Relaxed structures from a DFT study of the Σ41 (540)[001] symmetric tilt grain boundary in bcc Mo

They can include metastable forms and reference structures, such as a clean host or a free molecule. Learned potentials proposed many of the starting structures, and made any amorphous part.

One form of the boundary (Mo128), relaxed in r2SCAN:
128
Lattice="3.1508 0 0 0 20.1748 0 0 0 31.7492" pbc="T T T"
Mo 0.37 15.732 0.07
Mo 1.993 17.963 0.339
Mo 0.44 0 0.596
Mo 1.993 2.211 0.853
Mo 0.37 4.443 1.122
Mo 1.887 6.663 1.388
Mo 0.273 8.855 1.614
Mo 1.836 11.046 1.812
Mo 0.285 13.265 2.018
Mo 1.915 15.507 2.263
Mo 0.41 17.725 2.559
Mo 2.029 19.915 2.814
Mo 0.457 1.956 3.051
Mo 1.978 4.207 3.309
Mo 0.313 6.43 3.633
Mo 1.828 8.594 3.874
Mo 0.216 10.776 4.044
Mo 1.801 13.002 4.198
Mo 0.3 15.277 4.416
Mo 2.022 17.506 4.808
Mo 0.518 19.664 5.065
Mo 2.124 1.684 5.234
Mo 0.485 3.962 5.431
Mo 1.842 6.214 5.945
Mo 0.169 8.349 6.188
Mo 1.704 10.559 6.292
Mo 0.126 12.774 6.362
Mo 1.779 15.029 6.481
Mo 0.586 17.33 7.181
Mo 0.694 1.5 7.431
Mo 2.252 19.464 7.374
Mo 2.217 3.745 7.494
Mo 0 6.089 8.533
Mo 1.575 8.259 8.533
Mo 0 10.468 8.533
Mo 1.575 12.69 8.533
Mo 0 14.936 8.533
Mo 2.457 1.5 9.635
Mo 0.934 3.745 9.573
Mo 0.898 19.464 9.693
Mo 2.565 17.33 9.886
Mo 1.372 15.029 10.586
Mo 3.024 12.774 10.705
Mo 1.446 10.559 10.775
Mo 2.982 8.349 10.879
Mo 1.309 6.214 11.122
Mo 2.666 3.962 11.635
Mo 1.027 1.684 11.832
Mo 2.632 19.664 12.002
Mo 1.129 17.506 12.258
Mo 2.851 15.277 12.651
Mo 1.35 13.002 12.869
Mo 2.935 10.776 13.023
Mo 1.323 8.594 13.193
Mo 2.838 6.43 13.433
Mo 1.172 4.207 13.757
Mo 2.694 1.956 14.016
Mo 1.121 19.915 14.253
Mo 2.741 17.725 14.508
Mo 1.236 15.507 14.804
Mo 2.866 13.265 15.049
Mo 1.315 11.046 15.255
Mo 2.878 8.855 15.453
Mo 1.264 6.663 15.679
Mo 2.781 4.443 15.945
Mo 1.158 2.211 16.214
Mo 2.71 0 16.471
Mo 1.158 17.963 16.728
Mo 2.781 15.732 16.997
Mo 1.264 13.512 17.263
Mo 2.878 11.32 17.488
Mo 1.315 9.128 17.687
Mo 2.866 6.91 17.892
Mo 1.236 4.668 18.137
Mo 2.741 2.449 18.434
Mo 1.121 0.26 18.689
Mo 2.694 18.219 18.925
Mo 1.172 15.967 19.184
Mo 2.838 13.745 19.508
Mo 1.323 11.58 19.749
Mo 2.935 9.399 19.919
Mo 1.35 7.173 20.072
Mo 2.851 4.898 20.29
Mo 1.129 2.669 20.683
Mo 2.632 0.511 20.939
Mo 1.027 18.491 21.109
Mo 2.666 16.213 21.306
Mo 1.309 13.961 21.819
Mo 2.982 11.826 22.062
Mo 3.024 7.401 22.237
Mo 1.446 9.615 22.166
Mo 1.372 5.146 22.356
Mo 2.565 2.845 23.055
Mo 0.898 0.711 23.248
Mo 2.457 18.674 23.306
Mo 0.934 16.43 23.368
Mo 0 5.238 24.408
Mo 1.575 7.485 24.408
Mo 0 9.707 24.408
Mo 1.575 11.916 24.408
Mo 0 14.086 24.408
Mo 2.217 16.43 25.448
Mo 0.694 18.674 25.51
Mo 2.252 0.711 25.568
Mo 0.586 2.845 25.761
Mo 1.779 5.146 26.46
Mo 0.126 7.401 26.579
Mo 1.704 9.615 26.65
Mo 0.169 11.826 26.754
Mo 1.842 13.961 26.997
Mo 0.485 16.213 27.51
Mo 2.124 18.491 27.707
Mo 0.518 0.511 27.877
Mo 2.022 2.669 28.133
Mo 0.3 4.898 28.526
Mo 1.801 7.173 28.744
Mo 0.216 9.399 28.897
Mo 1.828 11.58 29.067
Mo 0.313 13.745 29.308
Mo 1.978 15.967 29.632
Mo 0.457 18.219 29.891
Mo 2.029 0.26 30.127
Mo 0.41 2.449 30.382
Mo 1.915 4.668 30.679
Mo 0.285 6.91 30.924
Mo 1.836 9.128 31.129
Mo 0.273 11.32 31.328
Mo 1.887 13.512 31.553

One form of the boundary (Mo128), relaxed in r2SCAN:
128
Lattice="3.1508 0 0 0 20.1748 0 0 0 31.7607" pbc="T T T"
Mo 0.587 12.274 0.041
Mo 2.129 14.478 0.247
Mo 0.505 16.711 0.51
Mo 2.032 18.943 0.821
Mo 0.445 0.999 1.129
Mo 2.05 3.238 1.437
Mo 0.537 5.452 1.745
Mo 2.158 7.628 1.972
Mo 0.61 9.805 2.138
Mo 2.19 12.001 2.273
Mo 0.586 14.229 2.435
Mo 2.093 16.487 2.675
Mo 0.433 18.724 3.026
Mo 1.969 0.741 3.315
Mo 0.416 2.987 3.609
Mo 2.117 5.217 4.025
Mo 0.612 7.368 4.278
Mo 2.231 9.548 4.411
Mo 0.668 11.762 4.495
Mo 2.227 13.984 4.589
Mo 0.561 16.262 4.764
Mo 1.917 18.52 5.301
Mo 0.254 0.477 5.545
Mo 1.852 2.711 5.708
Mo 0.63 5.007 6.426
Mo 2.292 7.168 6.636
Mo 0.739 9.394 6.685
Mo 2.317 11.616 6.713
Mo 0.735 13.827 6.74
Mo 2.245 16.063 6.799
Mo 1.575 0.381 7.819
Mo 0 2.618 7.819
Mo 0 18.404 7.819
Mo 0.906 16.063 8.839
Mo 0.834 11.616 8.925
Mo 2.416 13.827 8.899
Mo 0.859 7.168 9.002
Mo 2.411 9.394 8.953
Mo 2.521 5.007 9.212
Mo 1.299 2.711 9.93
Mo 2.897 0.477 10.093
Mo 1.233 18.52 10.338
Mo 2.59 16.262 10.874
Mo 0.924 13.984 11.049
Mo 2.483 11.762 11.143
Mo 0.92 9.548 11.227
Mo 2.539 7.368 11.36
Mo 1.033 5.217 11.613
Mo 2.735 2.987 12.029
Mo 1.182 0.741 12.324
Mo 2.718 18.724 12.612
Mo 1.058 16.487 12.963
Mo 2.565 14.229 13.203
Mo 0.961 12.001 13.365
Mo 2.54 9.805 13.5
Mo 0.992 7.628 13.666
Mo 2.614 5.452 13.894
Mo 1.101 3.238 14.201
Mo 2.706 0.999 14.509
Mo 1.119 18.943 14.817
Mo 2.646 16.711 15.128
Mo 1.022 14.478 15.391
Mo 2.564 12.274 15.597
Mo 0.981 10.087 15.759
Mo 2.564 7.901 15.922
Mo 1.022 5.697 16.128
Mo 2.646 3.464 16.391
Mo 1.119 1.231 16.701
Mo 2.706 19.176 17.01
Mo 1.101 16.937 17.317
Mo 2.614 14.723 17.625
Mo 0.992 12.547 17.853
Mo 2.54 10.37 18.019
Mo 0.961 8.174 18.153
Mo 2.565 5.945 18.316
Mo 1.058 3.687 18.556
Mo 2.718 1.451 18.907
Mo 1.182 19.434 19.195
Mo 2.735 17.188 19.489
Mo 1.033 14.957 19.905
Mo 2.539 12.807 20.158
Mo 0.92 10.626 20.291
Mo 2.483 8.413 20.376
Mo 0.924 6.191 20.47
Mo 2.59 3.913 20.644
Mo 1.233 1.655 21.181
Mo 2.897 19.698 21.425
Mo 1.299 17.464 21.588
Mo 2.521 15.168 22.307
Mo 0.859 13.006 22.517
Mo 2.416 6.348 22.62
Mo 0.834 8.559 22.594
Mo 2.411 10.781 22.566
Mo 0.906 4.112 22.68
Mo 0 1.77 23.699
Mo 0 17.557 23.699
Mo 1.575 19.794 23.699
Mo 2.245 4.112 24.719
Mo 0.735 6.348 24.779
Mo 2.317 8.559 24.805
Mo 0.739 10.781 24.833
Mo 2.292 13.006 24.882
Mo 0.63 15.168 25.092
Mo 1.852 17.464 25.81
Mo 0.254 19.698 25.974
Mo 1.917 1.655 26.218
Mo 0.561 3.913 26.754
Mo 2.227 6.191 26.929
Mo 0.668 8.413 27.023
Mo 2.231 10.626 27.107
Mo 0.612 12.807 27.24
Mo 2.117 14.957 27.494
Mo 0.416 17.188 27.91
Mo 1.969 19.434 28.204
Mo 0.433 1.451 28.492
Mo 2.093 3.687 28.843
Mo 0.586 5.945 29.083
Mo 2.19 8.174 29.245
Mo 0.61 10.37 29.38
Mo 2.158 12.547 29.546
Mo 0.537 14.723 29.774
Mo 2.05 16.937 30.082
Mo 0.445 19.176 30.389
Mo 2.032 1.231 30.698
Mo 0.505 3.464 31.008
Mo 2.129 5.697 31.271
Mo 0.587 7.901 31.477
Mo 2.169 10.087 31.64

One form of the boundary (Mo128), relaxed in r2SCAN:
128
Lattice="3.1508 0 0 0 20.1748 0 0 0 31.7614" pbc="T T T"
Mo 1.039 15.542 0.058
Mo 2.568 17.718 0.285
Mo 0.966 19.895 0.451
Mo 2.537 1.916 0.587
Mo 0.99 4.144 0.75
Mo 2.633 6.402 0.99
Mo 1.142 8.638 1.342
Mo 2.756 10.831 1.631
Mo 1.159 13.077 1.925
Mo 2.61 15.307 2.338
Mo 0.964 17.458 2.59
Mo 2.497 19.638 2.724
Mo 0.908 1.677 2.809
Mo 2.5 3.898 2.904
Mo 1.014 6.176 3.079
Mo 2.808 8.434 3.616
Mo 1.321 10.567 3.86
Mo 2.873 12.801 4.025
Mo 0.951 15.096 4.735
Mo 2.438 17.257 4.948
Mo 2.41 1.529 5.028
Mo 0.838 19.483 4.999
Mo 0.841 3.741 5.054
Mo 2.481 5.977 5.114
Mo 1.573 8.318 6.133
Mo 3.149 10.468 6.135
Mo 1.57 12.705 6.136
Mo 0.742 1.528 7.239
Mo 2.311 3.739 7.213
Mo 0.67 5.975 7.154
Mo 0.719 17.255 7.314
Mo 2.316 19.48 7.266
Mo 2.209 15.092 7.521
Mo 0.274 12.795 8.248
Mo 1.828 10.563 8.409
Mo 0.341 8.431 8.653
Mo 2.136 6.173 9.189
Mo 0.652 3.895 9.363
Mo 2.244 1.673 9.457
Mo 0.656 19.634 9.54
Mo 2.188 17.452 9.673
Mo 0.542 15.302 9.927
Mo 1.99 13.072 10.346
Mo 0.393 10.826 10.64
Mo 2.008 8.634 10.927
Mo 0.518 6.398 11.278
Mo 2.161 4.14 11.517
Mo 0.615 1.911 11.679
Mo 2.186 19.889 11.813
Mo 0.583 17.713 11.979
Mo 2.112 15.537 12.208
Mo 0.474 13.323 12.517
Mo 2.02 11.084 12.825
Mo 0.456 8.854 13.133
Mo 2.08 6.621 13.443
Mo 0.553 4.389 13.705
Mo 2.162 2.184 13.91
Mo 0.594 20.172 14.073
Mo 2.162 17.986 14.236
Mo 0.553 15.782 14.442
Mo 2.08 13.55 14.706
Mo 0.456 11.317 15.017
Mo 2.02 9.086 15.326
Mo 0.474 6.847 15.633
Mo 2.111 4.633 15.939
Mo 0.582 2.457 16.166
Mo 2.185 0.28 16.332
Mo 0.614 18.259 16.468
Mo 2.161 16.031 16.63
Mo 0.518 13.773 16.871
Mo 2.008 11.536 17.223
Mo 0.394 9.344 17.511
Mo 1.992 7.098 17.806
Mo 0.541 4.867 18.218
Mo 2.186 2.717 18.471
Mo 0.654 0.537 18.605
Mo 2.243 18.498 18.69
Mo 0.651 16.277 18.784
Mo 2.137 13.999 18.96
Mo 0.342 11.741 19.496
Mo 1.83 9.608 19.741
Mo 0.278 7.373 19.906
Mo 2.2 5.078 20.616
Mo 0.713 2.918 20.829
Mo 2.313 0.692 20.879
Mo 2.31 16.434 20.935
Mo 0.741 18.645 20.908
Mo 0.67 14.198 20.995
Mo 1.581 7.47 22.016
Mo 0.002 9.707 22.015
Mo 1.577 11.857 22.014
Mo 2.481 14.2 23.035
Mo 0.834 0.694 23.147
Mo 0.84 16.436 23.094
Mo 2.409 18.647 23.12
Mo 2.432 2.92 23.195
Mo 0.942 5.083 23.402
Mo 2.876 7.38 24.128
Mo 1.323 9.612 24.29
Mo 2.81 11.744 24.533
Mo 1.014 14.002 25.07
Mo 2.499 16.28 25.244
Mo 0.907 18.502 25.337
Mo 2.495 0.541 25.421
Mo 0.963 2.723 25.553
Mo 2.609 4.872 25.808
Mo 1.161 7.103 26.226
Mo 2.758 9.349 26.521
Mo 1.143 11.54 26.808
Mo 2.633 13.777 27.159
Mo 0.99 16.035 27.398
Mo 2.536 18.263 27.56
Mo 0.965 0.285 27.694
Mo 2.568 2.462 27.86
Mo 1.039 4.638 28.089
Mo 2.677 6.852 28.398
Mo 1.131 9.091 28.705
Mo 2.695 11.321 29.014
Mo 1.071 13.553 29.324
Mo 2.597 15.786 29.586
Mo 0.988 17.991 29.791
Mo 2.557 0.002 29.954
Mo 0.988 2.189 30.116
Mo 2.598 4.393 30.323
Mo 1.071 6.625 30.587
Mo 2.695 8.858 30.898
Mo 1.131 11.088 31.207
Mo 2.677 13.328 31.513

One form of the boundary (Mo128), relaxed in r2SCAN:
128
Lattice="3.1508 0 0 0 20.1748 0 0 0 31.7854" pbc="T T T"
Mo 1.461 16.904 0.039
Mo 3.044 19.085 0.19
Mo 1.468 1.09 0.316
Mo 3.036 3.271 0.466
Mo 1.434 5.477 0.682
Mo 2.974 7.718 0.969
Mo 1.374 9.983 1.339
Mo 2.958 12.239 1.705
Mo 1.423 14.46 2.052
Mo 3.029 16.629 2.302
Mo 1.477 18.8 2.467
Mo 3.057 0.807 2.578
Mo 1.479 3.008 2.692
Mo 3.029 5.236 2.856
Mo 1.395 7.506 3.112
Mo 2.911 9.755 3.499
Mo 1.337 11.999 3.87
Mo 2.998 14.212 4.338
Mo 1.468 16.356 4.627
Mo 1.511 0.57 4.836
Mo 3.075 18.538 4.765
Mo 3.087 2.782 4.9
Mo 1.489 5.005 4.994
Mo 2.99 7.281 5.182
Mo 1.227 9.543 5.731
Mo 2.755 11.693 5.993
Mo 1.502 13.96 6.758
Mo 3.117 16.142 7.008
Mo 3.129 0.433 7.08
Mo 1.55 2.651 7.102
Mo 3.117 4.853 7.128
Mo 1.547 18.375 7.058
Mo 1.487 7.095 7.195
Mo 2.363 9.494 8.199
Mo 0.788 11.665 8.199
Mo 0.088 7.095 9.203
Mo 1.597 0.433 9.318
Mo 0.025 2.651 9.296
Mo 1.609 4.853 9.27
Mo 0.029 18.375 9.34
Mo 1.609 16.142 9.39
Mo 0.074 13.96 9.641
Mo 1.972 11.693 10.405
Mo 0.349 9.543 10.667
Mo 1.736 7.281 11.217
Mo 0.086 5.005 11.404
Mo 1.64 2.782 11.498
Mo 0.065 0.57 11.563
Mo 1.651 18.538 11.633
Mo 0.107 16.356 11.771
Mo 1.728 14.212 12.06
Mo 0.238 11.999 12.529
Mo 1.815 9.755 12.899
Mo 0.18 7.506 13.286
Mo 1.697 5.236 13.542
Mo 0.096 3.008 13.706
Mo 1.669 0.807 13.82
Mo 0.098 18.8 13.931
Mo 1.697 16.629 14.097
Mo 0.152 14.46 14.346
Mo 1.768 12.239 14.693
Mo 0.201 9.983 15.06
Mo 1.752 7.718 15.43
Mo 0.141 5.477 15.717
Mo 1.69 3.271 15.932
Mo 0.107 1.09 16.083
Mo 1.683 19.085 16.208
Mo 0.115 16.904 16.359
Mo 1.717 14.698 16.574
Mo 0.177 12.457 16.861
Mo 1.777 10.191 17.231
Mo 0.192 7.935 17.598
Mo 1.727 5.715 17.945
Mo 0.121 3.546 18.194
Mo 1.674 1.375 18.36
Mo 0.094 19.368 18.471
Mo 1.672 17.167 18.585
Mo 0.122 14.939 18.749
Mo 1.756 12.669 19.005
Mo 0.24 10.42 19.392
Mo 1.814 8.176 19.762
Mo 0.153 5.963 20.231
Mo 1.682 3.819 20.52
Mo 0.075 1.637 20.658
Mo 1.64 19.605 20.728
Mo 0.064 17.393 20.793
Mo 1.662 15.17 20.887
Mo 0.161 12.894 21.075
Mo 1.924 10.632 21.624
Mo 0.396 8.482 21.886
Mo 1.649 6.214 22.65
Mo 0.034 4.032 22.901
Mo 1.604 1.8 22.951
Mo 0.034 15.321 23.021
Mo 1.6 17.524 22.995
Mo 0.021 19.741 22.973
Mo 1.664 13.08 23.088
Mo 2.363 8.51 24.092
Mo 0.788 10.681 24.092
Mo 3.062 13.08 25.096
Mo 3.122 1.8 25.233
Mo 1.542 15.321 25.163
Mo 3.126 17.524 25.189
Mo 1.554 19.741 25.211
Mo 1.541 4.032 25.283
Mo 3.077 6.214 25.533
Mo 1.179 8.482 26.298
Mo 2.802 10.632 26.56
Mo 1.415 12.894 27.109
Mo 3.065 15.17 27.297
Mo 1.511 17.393 27.391
Mo 1.5 1.637 27.526
Mo 3.086 19.605 27.455
Mo 3.044 3.819 27.664
Mo 1.422 5.963 27.953
Mo 2.912 8.176 28.421
Mo 1.336 10.42 28.792
Mo 2.971 12.669 29.179
Mo 1.453 14.939 29.435
Mo 3.054 17.167 29.599
Mo 1.481 19.368 29.713
Mo 3.053 1.375 29.824
Mo 1.454 3.546 29.989
Mo 2.999 5.715 30.239
Mo 1.383 7.935 30.586
Mo 2.949 10.191 30.952
Mo 1.399 12.457 31.322
Mo 3.009 14.698 31.609

The cleaved cell (Mo128), relaxed in r2SCAN:
128
Lattice="3.1508 0 0 0 20.1748 0 0 0 44.7492" pbc="T T F"
Mo 2.808 14.627 6.839
Mo 1.238 12.626 7.025
Mo 2.817 10.386 7.273
Mo 1.243 8.198 7.516
Mo 2.816 5.971 7.748
Mo 1.232 3.758 7.999
Mo 2.803 1.537 8.233
Mo 1.223 19.503 8.468
Mo 2.799 17.313 8.672
Mo 1.231 15.083 8.853
Mo 2.813 12.835 9.18
Mo 1.243 10.634 9.388
Mo 2.82 8.415 9.637
Mo 1.243 6.21 9.859
Mo 2.811 3.985 10.109
Mo 1.226 1.765 10.348
Mo 2.796 19.725 10.601
Mo 1.222 17.511 10.828
Mo 2.803 15.302 11.102
Mo 1.237 13.1 11.373
Mo 2.825 10.884 11.619
Mo 1.253 8.675 11.847
Mo 2.827 6.453 12.092
Mo 1.239 4.233 12.326
Mo 2.799 2.014 12.58
Mo 1.212 19.975 12.82
Mo 2.783 17.768 13.07
Mo 1.221 15.566 13.322
Mo 2.815 13.35 13.594
Mo 1.26 11.149 13.83
Mo 2.848 8.938 14.065
Mo 1.271 6.709 14.293
Mo 2.824 4.475 14.541
Mo 1.217 2.258 14.792
Mo 2.761 0.055 15.046
Mo 1.184 18.017 15.292
Mo 2.781 15.793 15.554
Mo 1.242 13.593 15.817
Mo 2.856 11.404 16.069
Mo 1.307 9.206 16.269
Mo 2.879 6.971 16.483
Mo 1.262 4.712 16.719
Mo 2.776 2.493 17.023
Mo 1.151 0.312 17.267
Mo 2.707 18.285 17.497
Mo 1.169 16.03 17.74
Mo 2.839 13.81 18.09
Mo 1.324 11.653 18.324
Mo 2.947 9.467 18.503
Mo 1.374 7.239 18.639
Mo 2.886 4.952 18.85
Mo 1.139 2.712 19.286
Mo 2.633 0.569 19.545
Mo 1.026 18.544 19.683
Mo 2.656 16.277 19.856
Mo 1.33 14.003 20.42
Mo 1.472 9.661 20.744
Mo 3.01 11.876 20.656
Mo 3.055 7.448 20.808
Mo 1.418 5.199 20.897
Mo 2.493 2.876 21.737
Mo 0.866 0.728 21.852
Mo 0.914 16.449 21.921
Mo 2.438 18.695 21.888
Mo 0.085 5.249 22.96
Mo 1.62 7.495 22.979
Mo 0.043 9.72 22.992
Mo 1.617 11.926 23.009
Mo 0.07 14.091 23.068
Mo 2.199 16.422 24.012
Mo 0.669 18.661 24.091
Mo 2.218 0.696 24.172
Mo 0.538 2.823 24.401
Mo 1.819 5.109 25.004
Mo 0.168 7.38 25.149
Mo 1.747 9.598 25.233
Mo 0.214 11.807 25.356
Mo 1.879 13.937 25.595
Mo 0.486 16.179 26.075
Mo 2.108 18.457 26.289
Mo 0.497 0.474 26.475
Mo 2.009 2.639 26.726
Mo 0.321 4.868 27.089
Mo 1.839 7.141 27.308
Mo 0.261 9.368 27.483
Mo 1.875 11.555 27.658
Mo 0.35 13.719 27.904
Mo 1.99 15.929 28.211
Mo 0.448 18.178 28.47
Mo 2.013 0.22 28.714
Mo 0.394 2.421 28.973
Mo 1.923 4.634 29.247
Mo 0.317 6.876 29.492
Mo 1.885 9.104 29.704
Mo 0.33 11.299 29.92
Mo 1.938 13.484 30.151
Mo 0.391 15.689 30.41
Mo 1.986 17.912 30.666
Mo 0.407 20.136 30.925
Mo 1.962 2.176 31.181
Mo 0.36 4.406 31.454
Mo 1.917 6.622 31.7
Mo 0.34 8.834 31.929
Mo 1.924 11.04 32.156
Mo 0.365 13.243 32.389
Mo 1.954 15.445 32.629
Mo 0.39 17.662 32.883
Mo 1.964 19.873 33.128
Mo 0.379 1.926 33.383
Mo 1.942 4.139 33.663
Mo 0.358 6.356 33.932
Mo 1.929 8.575 34.154
Mo 0.356 10.786 34.389
Mo 1.94 12.995 34.624
Mo 0.376 15.209 34.866
Mo 1.956 17.407 35.097
Mo 0.382 19.627 35.351
Mo 1.954 1.656 35.569
Mo 0.371 3.916 35.904
Mo 1.933 6.153 36.087
Mo 0.357 8.353 36.278
Mo 1.935 10.557 36.517
Mo 0.366 12.771 36.737
Mo 1.947 14.97 36.992
Mo 0.38 17.191 37.215
Mo 1.955 19.38 37.469
Mo 0.379 1.443 37.717
Mo 1.95 3.45 37.91

The cleaved cell (Mo128), relaxed in r2SCAN:
128
Lattice="3.1508 0 0 0 20.1748 0 0 0 44.7492" pbc="T T F"
Mo 2.822 10.157 6.475
Mo 1.247 8.156 6.663
Mo 2.818 5.909 6.914
Mo 1.235 3.717 7.157
Mo 2.804 1.486 7.391
Mo 1.225 19.452 7.643
Mo 2.801 17.239 7.876
Mo 1.232 15.032 8.113
Mo 2.813 12.846 8.308
Mo 1.244 10.616 8.488
Mo 2.822 8.363 8.815
Mo 1.244 6.156 9.025
Mo 2.811 3.933 9.276
Mo 1.228 1.726 9.503
Mo 2.798 19.678 9.757
Mo 1.222 17.464 9.998
Mo 2.803 15.254 10.248
Mo 1.239 13.046 10.469
Mo 2.824 10.839 10.735
Mo 1.253 8.632 11.001
Mo 2.825 6.405 11.248
Mo 1.239 4.187 11.485
Mo 2.798 1.964 11.737
Mo 1.213 19.928 11.977
Mo 2.786 17.711 12.23
Mo 1.224 15.501 12.475
Mo 2.813 13.3 12.721
Mo 1.256 11.111 12.952
Mo 2.842 8.895 13.207
Mo 1.264 6.668 13.446
Mo 2.82 4.432 13.695
Mo 1.215 2.211 13.948
Mo 2.764 0.001 14.198
Mo 1.187 17.961 14.445
Mo 2.782 15.739 14.704
Mo 1.24 13.537 14.96
Mo 2.85 11.355 15.204
Mo 1.296 9.165 15.407
Mo 2.868 6.924 15.638
Mo 1.255 4.669 15.878
Mo 2.778 2.449 16.169
Mo 1.156 0.26 16.412
Mo 2.717 18.225 16.648
Mo 1.177 15.975 16.898
Mo 2.829 13.763 17.222
Mo 1.309 11.605 17.462
Mo 2.927 9.421 17.646
Mo 1.351 7.191 17.797
Mo 2.863 4.905 18.025
Mo 1.149 2.673 18.413
Mo 2.654 0.514 18.671
Mo 1.045 18.496 18.83
Mo 2.67 16.223 19.026
Mo 1.306 13.969 19.541
Mo 2.977 11.842 19.782
Mo 1.443 9.63 19.887
Mo 3.023 7.417 19.966
Mo 1.38 5.16 20.083
Mo 2.577 2.852 20.785
Mo 0.908 0.714 20.972
Mo 2.466 18.677 21.034
Mo 0.943 16.436 21.088
Mo 0.001 5.25 22.137
Mo 1.577 7.499 22.134
Mo 0.002 9.723 22.134
Mo 1.578 11.927 22.133
Mo 3.15 14.095 22.128
Mo 2.217 16.437 23.181
Mo 0.693 18.68 23.235
Mo 2.254 0.717 23.292
Mo 0.592 2.85 23.474
Mo 1.775 5.161 24.188
Mo 0.131 7.419 24.306
Mo 1.711 9.633 24.377
Mo 0.176 11.844 24.483
Mo 1.851 13.972 24.721
Mo 0.489 16.229 25.245
Mo 2.115 18.504 25.433
Mo 0.505 0.524 25.601
Mo 2.008 2.681 25.853
Mo 0.291 4.914 26.254
Mo 1.805 7.194 26.468
Mo 0.228 9.419 26.627
Mo 1.847 11.604 26.799
Mo 0.324 13.763 27.043
Mo 1.98 15.976 27.366
Mo 0.441 18.231 27.617
Mo 2.002 0.271 27.852
Mo 0.38 2.466 28.109
Mo 1.901 4.681 28.397
Mo 0.289 6.927 28.642
Mo 1.858 9.154 28.851
Mo 0.305 11.349 29.063
Mo 1.916 13.534 29.301
Mo 0.374 15.735 29.562
Mo 1.971 17.967 29.812
Mo 0.391 0.015 30.061
Mo 1.941 2.227 30.321
Mo 0.337 4.455 30.595
Mo 1.891 6.671 30.845
Mo 0.313 8.883 31.073
Mo 1.899 11.081 31.3
Mo 0.342 13.283 31.533
Mo 1.935 15.51 31.777
Mo 0.37 17.725 32.026
Mo 1.944 19.931 32.268
Mo 0.357 1.979 32.521
Mo 1.918 4.191 32.807
Mo 0.332 6.409 33.076
Mo 1.903 8.627 33.297
Mo 0.331 10.833 33.528
Mo 1.918 13.049 33.745
Mo 0.352 15.266 33.989
Mo 1.934 17.471 34.237
Mo 0.36 19.681 34.487
Mo 1.931 1.707 34.711
Mo 0.345 3.966 35.039
Mo 1.907 6.202 35.235
Mo 0.33 8.401 35.427
Mo 1.909 10.571 35.705
Mo 0.341 12.766 35.934
Mo 1.922 15.062 36.187
Mo 0.356 17.279 36.414
Mo 1.931 19.435 36.613
Mo 0.355 1.502 36.869
Mo 1.925 3.499 37.043
Mo 1.919 12.772 38.08
Mo 0.344 14.601 38.274
